Tetragonal Ba2VS2Se2 from first principles

This crystal was derived from Ba2TaS2Se2 (I4/mmm; itself a constructed crystal) by replacing Ta by V.

r2SCAN: meta-GGA DFT, gave the structure
HSE06: hybrid DFT, relaxed for itself
PBEsol: plane-wave DFT, relaxed for itself

Computing times, on virtual CPUs of a shared Intel Xeon server
Method | k-points | One run
r2SCAN | 8×8×8 | 2.9 min on 2 CPUs
PBEsol | 8×8×8 | 3 min on 1 CPU
HSE06 | 7×7×7 | 3.9 min on 12 CPUs
PBEsol+DMFT (w2dynamics) | 8×8×8 | not given
One run is the wall time to compute the 7-atom cell from scratch, at fixed geometry with those k-points, plus any analysis of its bands, orbitals and charges, which differs between methods. DMFT's k-points and times are for primitive cells, which can have fewer atoms, and one run covers its bands and all the iterations of its loop.

r2SCAN tends to overstate a metal's moments. The formation energy's elemental references include the S8 molecule. HSE06 tends to make a metal's bands too wide and its moments too large, so a GGA is often nearer to measurement. Bulk Ba2VS2Se2 was computed with parallel spins. At its relaxed geometry under PBEsol, the lower of two antiparallel starts ends within 15 meV per magnetic atom, so the true order is left open. That test may not hold for r2SCAN, which finds much larger moments.

The crystal is tetragonal (I4/mmm). Its primitive cell in POSCAR format:
Ba2VS2Se2
1.0
0 -4.7061 0
-4.7061 0 0
2.353 -2.353 -8.2607
S Se Ba V
2 2 2 1
Direct
0.5 0 0
0 0.5 0
0.1612 0.8388 0.6777
0.8388 0.1612 0.3223
0.3599 0.6401 0.2802
0.6401 0.3599 0.7198
0 0 0

Property | Method and value
Formation energy (eV/atom) | r2SCAN gives −1.799, HSE06 gives −1.710, PBEsol gives −1.579
Spin moment per atom (μB) | r2SCAN gives 0.14, HSE06 gives 0.14, PBEsol gives 0.11
Volume per atom (Å³) | r2SCAN gives 26.14, HSE06 gives 26.15, PBEsol gives 24.74
Bulk modulus (GPa) | PBEsol gives 60

It has no band gap in r2SCAN, and the states at the Fermi level are mainly V d, Se p and S p. It has none in HSE06 either. Dynamical mean-field theory (PBEsol+DMFT in w2dynamics; U = 4.9 eV and J = 0.64 eV on V d; a static U of 3 eV on S p and 3 eV on Se p) describes the paramagnet at 600 K. Such results depend on U and J, and some true Mott insulators stay metals. The paramagnet is a Fermi liquid. It has a mass enhancement of 1.7 and unscreened d moments of up to 0.9 μB.

At 0 K, PBEsol finds no imaginary vibration at the zone centre, though HSE06 finds it unstable, with imaginary vibration at the zone centre (down to 40i cm⁻¹).